Relaxed point defects in Sc2Si2Te3Se2S (P1)

Each is one defect in a periodic cell, named by the atoms that it adds and removes. Nearby atoms may have rearranged, and its site needn't be the most stable one. Unless it was free, the lattice is the bulk crystal's, which may come from another functional.

Te in place of one Sc atom (S5Sc9Se10Si10Te16, charge -2, atomic moments summing to 0.6 μB), loosely relaxed in r2SCAN+rVV10:
50
Lattice="-6.8112 4.091 -7.0277 0.0098 -11.6066 0.0006 -9.9239 1.7134 7.0283" pbc="T T T"
Si -7.032 -7.608 -5.818
Se -7.944 1.919 -5.437
Te -7.978 -1.595 -4.968
Se -8.116 -5.944 -4.85
Te -2.561 -7.748 -2.435
Te -2.267 -3.804 -1.985
Te -12.258 -1.996 -1.974
Te -5.591 -2.001 -1.953
Te -8.904 -7.845 -1.866
Te -8.975 -3.82 -1.934
Te -12.169 2.02 -1.929
Te -5.594 1.958 -1.909
S -12.36 -5.812 -1.513
S -5.728 -5.805 -1.505
S -9.025 -0.024 -1.49
S -2.311 0.001 -1.511
Si -13.578 0.044 -1.262
Si -10.239 -5.839 -1.156
Si -3.594 -5.782 -1.229
Si -6.902 -0.022 -1.137
Te -0.848 -7.958 -0.279
Sc -3.14 -9.61 -0.005
Sc -6.64 -7.76 0.033
Sc -6.69 -3.891 -0.028
Sc -13.422 -3.835 -0.016
Sc -10.035 -1.922 0.011
Sc -3.303 -1.917 -0.001
Sc -9.987 1.882 0.041
Sc -13.368 3.853 -0.024
Si -13.559 -0.094 1.011
Si -10.159 -5.821 1.105
Si -3.418 -5.821 1.06
Si -6.789 -0.048 1.123
Se -4.48 -7.778 1.64
Se -11.221 -3.852 1.642
Se -4.538 -3.856 1.582
Se -14.57 -2.012 1.613
Se -14.561 1.909 1.593
Se -11.195 -7.807 1.662
Se -7.87 -2.01 1.674
Se -7.829 1.938 1.699
Te -14.52 -5.846 1.836
Te -7.8 -5.812 1.909
Te -11.193 -0.004 1.883
Te -4.429 0.024 1.896
Te -8.786 -7.991 5.002
S -8.753 -3.867 5.146
Te -8.856 -0.274 5.127
Si -10.123 1.729 5.95
Sc -9.866 -2.378 6.906

Te in place of one Si atom (S5Sc10Se10Si9Te16, charge +2), relaxed in r2SCAN+rVV10:
50
Lattice="-6.8112 4.091 -7.0277 0.0098 -11.6066 0.0006 -9.9239 1.7134 7.0283" pbc="T T T"
Sc -6.709 -3.636 -6.798
Sc -6.704 0.175 -6.801
Si -6.988 -7.548 -5.874
Se -8.017 -5.579 -5.302
Se -8.028 2.089 -5.289
Te -8.063 -1.725 -5.114
Te -9.007 -7.799 -2.014
Te -9.059 -3.81 -2.002
Te -5.603 -2.044 -1.991
Te -12.368 1.988 -1.978
Te -5.619 2.006 -1.967
Te -12.347 -2.019 -1.949
Te -3.605 -5.823 -1.695
S -6.08 -5.833 -1.593
S -9.009 -0.035 -1.592
S -12.482 -5.842 -1.494
S -2.439 -0.043 -1.546
Si -10.316 -5.819 -1.207
Si -6.881 -0.028 -1.204
Si -13.593 -0.016 -1.113
Sc -10.022 1.877 -0.1
Sc -3.317 -9.726 -0.035
Sc -6.787 -7.762 -0.01
Sc -13.301 -3.89 0.044
Sc -6.793 -3.881 -0.049
Sc -10.033 -1.905 -0.037
Sc -3.344 -1.936 -0.002
Sc -13.355 3.832 0.052
Si -3.528 -5.824 0.883
Si -10.18 -5.828 1.059
Si -13.461 -0.014 1.147
Si -6.841 -0.03 1.061
Se -4.533 -7.765 1.505
Se -4.555 -3.903 1.521
Se -11.201 -7.834 1.599
Se -7.897 -1.996 1.648
Se -7.898 1.932 1.643
Se -11.21 -3.854 1.671
Se -14.469 -2.015 1.764
Se -14.488 1.949 1.797
Te -14.526 -5.815 1.89
Te -7.851 -5.802 1.93
Te -11.094 0.034 1.877
Te -4.482 0 1.896
Te -9.088 -7.902 4.998
Te -11.652 -6.402 4.995
Te -11.728 -1.87 5.051
Te -9.013 -0.349 5.055
S -8.92 -4.107 5.67
Si -10.275 1.663 5.912

Te in place of one Si atom (S5Sc10Se10Si9Te16, charge -2), loosely relaxed in r2SCAN+rVV10:
50
Lattice="-6.8112 4.091 -7.0277 0.0098 -11.6066 0.0006 -9.9239 1.7134 7.0283" pbc="T T T"
Si -6.958 -7.545 -5.914
Se -8.002 2.086 -5.358
Se -8.007 -5.586 -5.35
Te -8.082 -1.708 -5.296
Te -9.082 -3.792 -1.983
Te -5.657 -1.999 -2.031
Te -5.656 2.003 -1.96
Te -9.147 -7.933 -1.948
Te -2.077 -7.935 -1.937
Te -12.287 -2.017 -1.895
Te -12.325 1.956 -1.875
Te -4.035 -5.177 -1.732
S -2.287 -0.04 -1.568
S -6.501 -6.083 -1.528
S -9.063 -0.044 -1.515
S -12.364 -5.839 -1.439
Si -6.922 -0.005 -1.208
Si -10.244 -5.835 -1.117
Si -13.609 -0.043 -1.101
Sc -3.266 -9.671 -0.155
Sc -6.636 -4.016 -0.164
Sc -3.323 -2.031 -0.146
Sc -13.373 -3.906 0.044
Sc -9.999 -1.972 0.034
Sc -10.027 1.853 0.022
Sc -6.839 -7.836 0.072
Sc -16.598 1.924 0.084
Sc -13.323 3.864 0.107
Si -3.594 -5.716 0.748
Si -6.805 -0.083 1.057
Si -10.116 -5.832 1.153
Si -13.513 -0.063 1.161
Se -4.506 -7.717 1.423
Se -4.55 -3.835 1.641
Se -7.833 -2.061 1.617
Se -11.155 -7.817 1.718
Se -11.203 -3.875 1.702
Se -14.578 -2.025 1.702
Se -7.907 1.826 1.734
Te -4.434 -0.017 1.801
Se -14.499 1.931 1.781
Te -11.144 -0.031 1.917
Te -14.524 -5.815 1.965
Te -7.792 -5.796 1.998
Te -8.72 -7.962 5.117
Te -11.67 -1.888 5.057
Te -8.672 -0.256 5.144
S -8.895 -4.115 5.546
Si -10.104 1.693 5.872
Sc -9.969 -6.058 6.97

Te in place of one Si atom (S5Sc10Se10Si9Te16, charge +1, atomic moments summing to 0.6 μB), relaxed in r2SCAN+rVV10:
50
Lattice="-6.8112 4.091 -7.0277 0.0098 -11.6066 0.0006 -9.9239 1.7134 7.0283" pbc="T T T"
Sc -6.72 -3.661 -6.864
Sc -6.705 0.199 -6.878
Si -6.981 -7.548 -5.87
Se -8.017 -5.58 -5.303
Se -8.025 2.087 -5.306
Te -8.069 -1.719 -5.197
Te -9.039 -7.831 -2.001
Te -9.092 -3.791 -1.999
Te -5.622 -2.037 -1.99
Te -12.339 1.968 -1.953
Te -5.632 1.998 -1.955
Te -12.324 -2.009 -1.939
Te -3.619 -5.81 -1.804
S -9.028 -0.036 -1.562
S -2.362 -0.028 -1.555
S -12.439 -5.852 -1.491
S -6.204 -5.855 -1.53
Si -10.294 -5.825 -1.177
Si -6.898 -0.028 -1.191
Si -13.595 -0.022 -1.105
Sc -3.307 -9.722 -0.053
Sc -6.816 -3.905 -0.052
Sc -10.027 1.878 -0.055
Sc -6.809 -7.757 0.008
Sc -13.34 -3.909 0.015
Sc -10.046 -1.915 -0.003
Sc -3.333 -1.925 -0.035
Sc -13.355 3.834 0.053
Si -3.532 -5.818 0.783
Si -10.175 -5.827 1.093
Si -6.848 -0.034 1.075
Si -13.475 -0.021 1.157
Se -4.524 -7.752 1.463
Se -4.55 -3.901 1.463
Se -11.198 -7.827 1.636
Se -11.227 -3.859 1.677
Se -7.899 -1.999 1.664
Se -7.906 1.921 1.673
Se -14.494 -2.017 1.754
Se -14.51 1.944 1.784
Te -14.525 -5.822 1.912
Te -11.112 0.026 1.914
Te -4.483 -0.004 1.883
Te -7.853 -5.798 1.974
Te -11.758 -6.335 5.015
Te -8.905 -7.928 5.084
Te -11.783 -1.875 5.052
Te -8.867 -0.298 5.094
S -8.913 -4.113 5.639
Si -10.186 1.679 5.916

Te in place of one S atom (S4Sc10Se10Si10Te16, charge +2), relaxed in r2SCAN+rVV10:
50
Lattice="-6.8112 4.091 -7.0277 0.0098 -11.6066 0.0006 -9.9239 1.7134 7.0283" pbc="T T T"
Sc -6.795 -3.622 -6.942
Si -6.96 -7.536 -5.949
Se -7.989 2.091 -5.371
Se -8.008 -5.566 -5.349
Te -7.96 -1.673 -5.12
Te -8.996 -7.874 -1.972
Te -2.214 -7.894 -2.014
Te -8.971 -3.823 -1.983
Te -2.163 -3.754 -2.01
Te -12.317 -2.089 -2.005
Te -5.615 -2.006 -1.954
Te -12.331 1.948 -1.989
Te -5.686 1.991 -1.958
Te -5.861 -5.872 -1.941
S -12.396 -5.835 -1.559
S -2.379 -0.015 -1.557
S -9.079 -0.059 -1.536
Si -3.397 -5.771 -1.273
Si -10.264 -5.832 -1.178
Si -13.592 -0.051 -1.178
Si -6.95 -0.029 -1.155
Sc -3.327 -9.726 -0.001
Sc -13.359 -3.928 -0.008
Sc -10.064 -1.914 0.034
Sc -3.324 -1.928 -0.011
Sc -16.673 1.92 -0.012
Sc -10.056 1.877 -0.016
Sc -13.37 3.847 -0.03
Sc -6.771 -7.806 0.103
Sc -6.71 -3.791 0.085
Si -3.491 -5.814 1.003
Si -10.186 -5.835 1.09
Si -13.521 -0.044 1.09
Si -6.858 -0.018 1.114
Se -4.522 -7.779 1.607
Se -4.512 -3.847 1.635
Se -11.224 -7.811 1.658
Se -11.225 -3.848 1.663
Se -14.553 -2.023 1.683
Se -7.925 -1.981 1.717
Se -14.54 1.943 1.665
Se -7.933 1.928 1.724
Te -14.501 -5.838 1.857
Te -7.831 -5.771 1.935
Te -11.167 0.003 1.93
Te -4.486 -0.003 1.912
Te -8.94 -7.851 5.036
Te -8.806 -0.263 5.056
S -8.929 -4.161 5.516
Si -10.168 1.704 5.841

Te in place of one S atom (S4Sc10Se10Si10Te16, charge +1, atomic moments summing to 0.6 μB), relaxed in r2SCAN+rVV10:
50
Lattice="-6.8112 4.091 -7.0277 0.0098 -11.6066 0.0006 -9.9239 1.7134 7.0283" pbc="T T T"
Sc -6.793 -3.633 -6.98
Si -6.957 -7.541 -5.941
Se -8.008 -5.57 -5.364
Se -7.996 2.086 -5.374
Te -7.968 -1.69 -5.133
Te -9.006 -7.854 -1.958
Te -2.191 -7.869 -1.997
Te -8.997 -3.818 -1.96
Te -2.168 -3.761 -1.991
Te -12.309 -2.055 -1.979
Te -12.321 1.952 -1.971
Te -5.845 -5.842 -1.938
Te -5.619 -2.002 -1.95
Te -5.665 1.981 -1.949
S -12.4 -5.836 -1.544
S -9.069 -0.049 -1.525
S -2.361 -0.019 -1.548
Si -3.411 -5.788 -1.279
Si -10.275 -5.831 -1.167
Si -13.599 -0.042 -1.171
Si -6.94 -0.025 -1.156
Sc -3.328 -9.713 -0.025
Sc -13.364 -3.925 -0.012
Sc -10.069 -1.919 0.027
Sc -3.329 -1.93 -0.015
Sc -16.688 1.907 -0.018
Sc -10.055 1.879 -0.019
Sc -13.375 3.848 -0.02
Sc -6.767 -7.801 0.071
Sc -6.727 -3.808 0.061
Si -3.497 -5.816 0.995
Si -10.188 -5.834 1.098
Si -13.529 -0.035 1.095
Si -6.852 -0.02 1.11
Se -4.529 -7.783 1.597
Se -4.524 -3.855 1.621
Se -11.224 -7.815 1.657
Se -11.23 -3.854 1.668
Se -14.559 -2.017 1.673
Se -7.92 -1.982 1.704
Se -14.559 1.945 1.668
Se -7.926 1.928 1.705
Te -14.504 -5.839 1.866
Te -7.834 -5.786 1.929
Te -11.177 0.005 1.923
Te -4.484 0.002 1.902
Te -8.873 -7.891 5.068
Te -8.81 -0.274 5.068
S -8.924 -4.143 5.509
Si -10.153 1.697 5.85

Se in place of one Sc atom (S5Sc9Se11Si10Te15, charge -1), relaxed in r2SCAN+rVV10:
50
Lattice="-6.8112 4.091 -7.0277 0.0098 -11.6066 0.0006 -9.9239 1.7134 7.0283" pbc="T T T"
Si -7.03 -7.653 -5.763
Se -7.963 1.863 -5.427
Te -7.943 -1.853 -5.247
Se -8.127 -5.95 -4.884
Te -2.524 -7.74 -2.342
Te -2.292 -3.776 -2.004
Te -5.616 -1.997 -1.954
Te -8.939 -7.82 -1.868
Te -8.991 -3.797 -1.929
Te -12.289 -2 -1.946
Te -12.195 2.029 -1.921
Te -5.586 1.96 -1.88
S -12.404 -5.783 -1.48
S -5.752 -5.792 -1.548
S -9.028 -0.009 -1.506
S -2.334 -0.005 -1.482
Si -13.601 0.052 -1.254
Si -10.272 -5.806 -1.152
Si -3.638 -5.724 -1.227
Si -6.91 -0.015 -1.126
Se -0.756 -7.991 -0.421
Sc -3.072 -9.603 0.027
Sc -6.669 -7.749 0.022
Sc -6.714 -3.879 -0.019
Sc -10.045 -1.895 0.016
Sc -3.332 -1.922 0.024
Sc -10.002 1.896 0.041
Sc -13.37 3.859 0.007
Sc -13.423 -3.804 0.055
Si -3.474 -5.813 1.043
Si -13.572 -0.073 1.019
Si -10.178 -5.806 1.11
Si -6.808 -0.03 1.135
Se -4.487 -7.785 1.627
Se -4.545 -3.855 1.624
Se -14.604 -1.986 1.621
Se -14.589 1.921 1.602
Se -11.206 -7.795 1.678
Se -11.225 -3.832 1.671
Se -7.877 -2 1.685
Se -7.847 1.958 1.711
Te -14.514 -5.84 1.907
Te -7.818 -5.809 1.911
Te -11.206 0.013 1.892
Te -4.439 0.058 1.893
Te -8.991 -7.902 5.106
S -8.775 -3.867 5.139
Te -8.838 -0.234 5.097
Si -10.155 1.679 6.003
Sc -9.848 -2.343 6.858

Se in place of one Sc atom (S5Sc9Se11Si10Te15, charge -3), loosely relaxed in r2SCAN+rVV10:
50
Lattice="-6.8112 4.091 -7.0277 0.0098 -11.6066 0.0006 -9.9239 1.7134 7.0283" pbc="T T T"
Si -7.062 -7.51 -5.857
Se -7.945 2.004 -5.435
Se -8.149 -5.838 -4.903
Te -7.962 -1.535 -4.899
Te -2.566 -7.746 -2.466
Te -2.249 -3.803 -1.961
Te -12.266 -1.964 -1.959
Te -5.591 -1.999 -1.952
Te -8.918 -7.836 -1.874
Te -8.989 -3.813 -1.918
Te -12.22 2.002 -1.906
Te -5.636 1.955 -1.93
S -12.36 -5.815 -1.506
S -5.739 -5.797 -1.501
S -9.048 -0.03 -1.472
S -2.31 0.007 -1.528
Si -3.595 -5.794 -1.25
Si -13.631 0.03 -1.202
Si -10.25 -5.837 -1.147
Si -6.923 -0.031 -1.148
Se -1.241 -8.057 -0.326
Sc -3.19 -9.614 -0.026
Sc -6.645 -7.755 0.03
Sc -6.67 -3.891 -0.022
Sc -13.489 -3.807 -0.049
Sc -10.055 -1.928 0.03
Sc -3.289 -1.913 -0.004
Sc -10.001 1.888 0.033
Sc -13.391 3.869 -0.012
Si -3.327 -5.886 1.034
Si -10.162 -5.808 1.109
Si -13.559 -0.103 1.07
Si -6.793 -0.058 1.11
Se -4.502 -3.886 1.524
Se -4.514 -7.773 1.647
Se -11.236 -3.851 1.634
Se -14.544 1.92 1.641
Se -11.196 -7.799 1.657
Se -14.532 -2.017 1.683
Se -7.875 -2.014 1.677
Se -7.829 1.932 1.673
Te -14.547 -5.805 1.834
Te -7.801 -5.803 1.904
Te -11.175 0.015 1.899
Te -4.445 0.001 1.9
Te -8.705 -7.987 4.953
Te -8.885 -0.279 5.191
S -8.821 -3.925 5.254
Si -10.101 1.82 5.915
Sc -9.883 -2.383 6.996

Se in place of one Sc atom (S5Sc9Se11Si10Te15, charge -2, atomic moments summing to 0.6 μB), relaxed in r2SCAN+rVV10:
50
Lattice="-6.8112 4.091 -7.0277 0.0098 -11.6066 0.0006 -9.9239 1.7134 7.0283" pbc="T T T"
Si -7.046 -7.586 -5.808
Se -7.956 1.936 -5.417
Te -7.957 -1.649 -5.018
Se -8.117 -5.876 -4.909
Te -2.546 -7.734 -2.423
Te -2.269 -3.787 -1.98
Te -12.279 -1.99 -1.95
Te -5.598 -1.994 -1.955
Te -8.93 -7.821 -1.879
Te -8.991 -3.804 -1.935
Te -12.22 2.005 -1.918
Te -5.616 1.958 -1.913
S -12.386 -5.794 -1.491
S -5.738 -5.79 -1.525
S -9.039 -0.019 -1.497
S -2.321 -0.008 -1.511
Si -10.263 -5.817 -1.155
Si -3.607 -5.761 -1.238
Si -13.623 0.029 -1.221
Si -6.918 -0.022 -1.144
Se -1.063 -8.091 -0.36
Sc -3.148 -9.615 -0.023
Sc -6.654 -7.746 0.017
Sc -6.695 -3.879 -0.032
Sc -13.447 -3.801 0.026
Sc -10.046 -1.911 0.019
Sc -3.306 -1.918 0.011
Sc -10.003 1.895 0.026
Sc -13.377 3.863 -0.005
Si -3.397 -5.828 1.045
Si -10.163 -5.808 1.104
Si -13.559 -0.091 1.052
Si -6.801 -0.038 1.116
Se -4.493 -7.771 1.621
Se -4.535 -3.866 1.572
Se -14.56 1.922 1.622
Se -11.196 -7.797 1.664
Se -11.217 -3.841 1.654
Se -14.551 -2.001 1.673
Se -7.874 -2.003 1.674
Se -7.84 1.951 1.687
Te -14.529 -5.827 1.866
Te -7.8 -5.808 1.901
Te -11.181 0.019 1.892
Te -4.444 0.031 1.892
Te -8.844 -7.937 5.056
Te -8.858 -0.263 5.139
S -8.816 -3.931 5.225
Si -10.129 1.739 5.961
Sc -9.869 -2.371 6.939

Se in place of one Si atom (S5Sc10Se11Si9Te15, charge +2), loosely relaxed in r2SCAN+rVV10:
50
Lattice="-6.8112 4.091 -7.0277 0.0098 -11.6066 0.0006 -9.9239 1.7134 7.0283" pbc="T T T"
Sc -6.717 -3.63 -6.805
Sc -6.712 0.17 -6.791
Si -6.986 -7.546 -5.905
Se -8.013 -5.582 -5.315
Se -8.025 2.099 -5.298
Te -8.074 -1.727 -5.124
Te -8.967 -7.79 -2.011
Te -9.015 -3.829 -2
Te -12.343 -2.029 -1.96
Te -5.604 -2.048 -1.991
Te -12.362 1.993 -1.981
Te -5.619 2.012 -1.967
S -5.927 -5.83 -1.552
S -9.005 -0.03 -1.592
S -2.481 -0.048 -1.56
S -12.476 -5.842 -1.504
Se -3.626 -5.813 -1.49
Si -10.305 -5.824 -1.217
Si -6.875 -0.025 -1.204
Si -13.583 -0.018 -1.12
Sc -10.013 1.88 -0.099
Sc -3.319 -9.725 -0.036
Sc -6.765 -7.765 -0.001
Sc -13.285 -3.89 0.044
Sc -6.774 -3.877 -0.039
Sc -10.022 -1.907 -0.05
Sc -3.349 -1.939 0.001
Sc -13.355 3.832 0.042
Si -3.54 -5.816 0.873
Si -10.181 -5.826 1.048
Si -13.461 -0.019 1.138
Si -6.834 -0.028 1.063
Se -4.521 -7.762 1.508
Se -4.55 -3.898 1.533
Se -11.209 -7.828 1.591
Se -7.888 -1.996 1.644
Se -7.892 1.935 1.649
Se -11.201 -3.849 1.661
Se -14.469 -2.019 1.751
Se -14.483 1.948 1.788
Te -14.528 -5.81 1.872
Te -7.851 -5.801 1.918
Te -11.094 0.023 1.862
Te -4.48 0.003 1.902
Te -9.185 -7.869 4.951
Te -11.697 -6.343 5.022
Te -9.104 -0.387 5.029
Te -11.766 -1.947 5.09
S -8.908 -4.105 5.663
Si -10.319 1.663 5.881

Se in place of one Si atom (S5Sc10Se11Si9Te15, charge -2), relaxed in r2SCAN+rVV10:
50
Lattice="-6.8112 4.091 -7.0277 0.0098 -11.6066 0.0006 -9.9239 1.7134 7.0283" pbc="T T T"
Se -7.888 3.981 -5.652
Se -8.059 -4.97 -5.403
Se -8.025 1.398 -5.309
Te -7.955 -1.736 -5.081
Te -8.926 -7.803 -1.958
Te -2.257 -7.787 -2.011
Te -2.278 -3.818 -1.96
Te -8.938 -3.837 -1.918
Te -12.287 -2.049 -1.935
Te -5.545 -1.997 -1.88
Te -12.323 2.014 -1.935
Te -5.592 1.986 -1.938
S -2.404 -0.015 -1.651
S -12.365 -5.83 -1.531
S -5.678 -5.814 -1.513
S -9.007 -0.033 -1.526
Si -10.257 -5.828 -1.156
Si -3.542 -5.819 -1.17
Si -13.553 -0.027 -1.195
Si -6.879 -0.01 -1.15
Sc -3.199 -9.734 0.047
Sc -6.652 -7.746 -0.012
Sc -6.65 -3.889 0.002
Sc -10.034 -1.952 -0.006
Sc -10.038 1.905 -0.05
Sc -13.386 -3.978 0.1
Sc -3.152 -1.865 0.147
Sc -13.409 3.944 0.115
Si -10.16 -5.836 1.11
Si -3.514 -5.826 1.103
Si -13.502 -0.03 1.071
Si -6.843 -0.006 1.114
Se -11.143 -7.845 1.664
Se -4.575 -7.785 1.663
Se -4.576 -3.881 1.691
Se -11.139 -3.835 1.68
Se -14.563 -1.967 1.652
Se -7.879 -1.985 1.671
Se -14.563 1.903 1.659
Se -7.891 1.966 1.651
Te -14.419 -5.806 1.854
Te -7.805 -5.829 1.909
Te -11.137 -0.005 1.885
Te -4.505 0.023 1.949
Te -8.914 -8.028 5.273
Te -8.918 -0.209 5.271
S -8.848 -4.123 5.362
Si -10.339 1.685 6.172
Sc -9.9 -5.931 6.948
Sc -9.88 -2.325 6.933

Se in place of one Si atom (S5Sc10Se11Si9Te15, charge +1, atomic moments summing to 0.6 μB), loosely relaxed in r2SCAN+rVV10:
50
Lattice="-6.8112 4.091 -7.0277 0.0098 -11.6066 0.0006 -9.9239 1.7134 7.0283" pbc="T T T"
Sc -6.718 -3.654 -6.86
Sc -6.702 0.196 -6.885
Si -6.976 -7.545 -5.894
Se -8.021 -5.582 -5.326
Se -8.03 2.093 -5.336
Te -8.071 -1.715 -5.199
Te -9.026 -7.824 -1.999
Te -9.068 -3.807 -2.006
Te -1.912 -3.711 -1.956
Te -5.63 -2.038 -2.003
Te -5.64 2 -1.96
Te -12.316 -2.011 -1.946
Te -12.33 1.98 -1.949
Se -3.557 -5.815 -1.594
S -2.379 -0.034 -1.586
S -6.14 -5.866 -1.507
S -12.446 -5.849 -1.496
S -9.032 -0.033 -1.548
Si -10.297 -5.825 -1.18
Si -6.899 -0.028 -1.191
Si -13.575 -0.019 -1.105
Sc -3.309 -9.724 -0.075
Sc -6.802 -3.923 -0.067
Sc -3.343 -1.93 -0.058
Sc -6.797 -7.746 0.005
Sc -13.348 -3.905 0.004
Sc -10.038 -1.926 0
Sc -10.02 1.88 -0.034
Sc -13.364 3.845 0.056
Si -3.528 -5.816 0.778
Si -10.181 -5.827 1.091
Si -6.843 -0.04 1.074
Si -13.476 -0.024 1.158
Se -4.508 -7.752 1.451
Se -4.542 -3.902 1.454
Se -11.21 -7.822 1.646
Se -11.237 -3.86 1.665
Se -7.889 -2.008 1.663
Se -7.894 1.918 1.68
Se -14.493 -2.018 1.754
Se -14.509 1.944 1.779
Te -14.528 -5.803 1.918
Te -11.114 0.013 1.921
Te -4.472 -0.006 1.871
Te -7.86 -5.793 1.973
Te -11.796 -6.221 5.044
Te -8.972 -7.896 5.061
Te -8.906 -0.317 5.078
S -8.892 -4.109 5.634
Si -10.204 1.679 5.891

Se in place of one Si atom (S5Sc10Se11Si9Te15, charge -1, atomic moments summing to 0.6 μB), relaxed in r2SCAN+rVV10:
50
Lattice="-6.8112 4.091 -7.0277 0.0098 -11.6066 0.0006 -9.9239 1.7134 7.0283" pbc="T T T"
Se -7.382 -7.618 -5.47
Se -8.1 -5.063 -5.464
Se -8.053 1.525 -5.374
Te -7.973 -1.708 -5.118
Te -8.949 -7.809 -1.956
Te -2.268 -7.78 -2.037
Te -2.304 -3.819 -1.991
Te -5.628 1.988 -1.975
Te -8.964 -3.834 -1.928
Te -12.277 -2.04 -1.939
Te -5.583 -2.006 -1.924
Te -12.311 2.002 -1.941
S -12.376 -5.834 -1.525
S -5.707 -5.82 -1.538
S -9.017 -0.036 -1.509
S -2.343 -0.03 -1.424
Si -3.575 -5.818 -1.198
Si -13.567 -0.028 -1.195
Si -6.891 -0.013 -1.15
Si -10.266 -5.828 -1.146
Sc -3.317 -9.632 -0.012
Sc -6.695 -7.739 -0.019
Sc -6.692 -3.9 -0.015
Sc -10.03 -1.943 0.021
Sc -10.029 1.893 -0.027
Sc -13.368 -3.936 0.053
Sc -3.302 -1.976 0.084
Sc -13.38 3.897 0.076
Si -10.172 -5.838 1.12
Si -3.519 -5.826 1.073
Si -13.523 -0.036 1.072
Si -6.802 -0.01 1.113
Se -4.596 -7.773 1.65
Se -14.585 -1.979 1.647
Se -14.587 1.906 1.647
Se -11.165 -7.843 1.681
Se -4.598 -3.892 1.678
Se -11.168 -3.844 1.692
Se -7.855 -1.983 1.681
Se -7.87 1.953 1.664
Te -14.367 -5.804 1.904
Te -7.818 -5.827 1.917
Te -11.164 -0.001 1.907
Te -4.439 0.025 1.93
Te -8.9 -8.021 5.262
Te -8.898 -0.204 5.267
S -8.862 -4.126 5.362
Si -10.233 1.692 6.257
Sc -9.896 -2.316 6.916
Sc -9.921 -5.938 6.954

S in place of one Sc atom (S6Sc9Se10Si10Te15, charge +1), relaxed in r2SCAN+rVV10:
50
Lattice="-6.8112 4.091 -7.0277 0.0098 -11.6066 0.0006 -9.9239 1.7134 7.0283" pbc="T T T"
Si -7.001 -7.524 -5.962
Se -8.08 -5.563 -5.423
Se -8.003 2.078 -5.385
Te -7.936 -1.728 -5.121
Te -8.942 -7.831 -1.988
Te -2.277 -3.898 -1.971
Te -8.956 -3.827 -1.971
Te -12.271 -2.003 -2.009
Te -5.595 -2.01 -1.975
Te -12.337 2.003 -1.994
Te -2.318 -7.903 -1.9
Te -5.556 2.003 -1.897
S -12.382 -5.84 -1.565
S -9.011 0 -1.552
S -5.725 -5.834 -1.534
S -2.421 0.014 -1.536
Si -3.609 -5.86 -1.166
Si -10.251 -5.828 -1.205
Si -13.609 -0.02 -1.228
Si -6.892 -0.036 -1.159
S -3.437 -9.69 -0.083
Sc -13.372 -3.907 -0.085
Sc -6.746 -7.71 0.01
Sc -6.686 -3.898 -0.031
Sc -3.34 -1.97 -0.008
Sc -16.704 -1.939 -0.004
Sc -10.026 -1.939 -0.015
Sc -10.044 1.894 -0.04
Sc -13.412 3.881 -0.026
Si -13.526 -0.018 1.043
Si -3.473 -5.866 1.094
Si -10.194 -5.836 1.06
Si -6.837 -0.007 1.103
Se -4.508 -7.909 1.602
Se -11.247 -7.801 1.63
Se -11.241 -3.864 1.62
Se -14.555 -2.006 1.615
Se -14.578 1.943 1.63
Se -4.544 -3.901 1.663
Se -7.869 -1.991 1.658
Se -7.901 1.958 1.655
Te -14.56 -5.766 1.871
Te -7.84 -5.787 1.908
Te -11.178 -0.003 1.885
Te -4.454 0.021 1.87
Te -8.866 -7.91 5.041
Te -8.896 -0.285 5.051
S -8.937 -4.128 5.477
Si -10.201 1.724 5.832
Sc -9.908 -2.205 6.994

S in place of one Sc atom (S6Sc9Se10Si10Te15, charge -1), loosely relaxed in r2SCAN+rVV10:
50
Lattice="-6.8112 4.091 -7.0277 0.0098 -11.6066 0.0006 -9.9239 1.7134 7.0283" pbc="T T T"
Si -7.039 -7.648 -5.768
Se -7.958 1.867 -5.422
Te -7.905 -1.853 -5.244
Se -8.109 -5.904 -4.935
Te -2.522 -7.77 -2.383
Te -2.275 -3.782 -2.014
Te -12.295 -2.014 -1.95
Te -5.606 -1.999 -1.966
Te -8.939 -7.818 -1.885
Te -8.983 -3.795 -1.949
Te -12.205 2.024 -1.934
Te -5.589 1.952 -1.903
S -5.723 -5.801 -1.565
S -12.407 -5.774 -1.478
S -9.026 -0.011 -1.52
S -2.34 -0.024 -1.5
Si -13.605 0.04 -1.254
Si -10.268 -5.799 -1.169
Si -3.607 -5.733 -1.232
Si -6.907 -0.021 -1.141
S -0.837 -8.13 -0.577
Sc -3.053 -9.608 0.002
Sc -6.652 -7.752 0.002
Sc -6.697 -3.887 -0.039
Sc -10.029 -1.896 0.005
Sc -3.33 -1.937 0.023
Sc -9.994 1.897 0.017
Sc -13.361 3.856 0.002
Sc -13.407 -3.789 0.084
Si -3.416 -5.822 1.036
Si -13.558 -0.077 1.019
Si -10.161 -5.805 1.092
Si -6.795 -0.03 1.12
Se -4.465 -7.788 1.596
Se -4.531 -3.872 1.6
Se -14.575 -1.988 1.64
Se -14.574 1.922 1.595
Se -11.191 -7.794 1.659
Se -11.205 -3.832 1.671
Se -7.861 -2.003 1.671
Se -7.839 1.959 1.694
Te -14.517 -5.842 1.896
Te -7.801 -5.816 1.896
Te -11.189 0.021 1.874
Te -4.426 0.053 1.883
Te -9.076 -7.856 5.146
Te -8.817 -0.227 5.083
S -8.79 -3.912 5.161
Si -10.17 1.649 6
Sc -9.85 -2.364 6.871
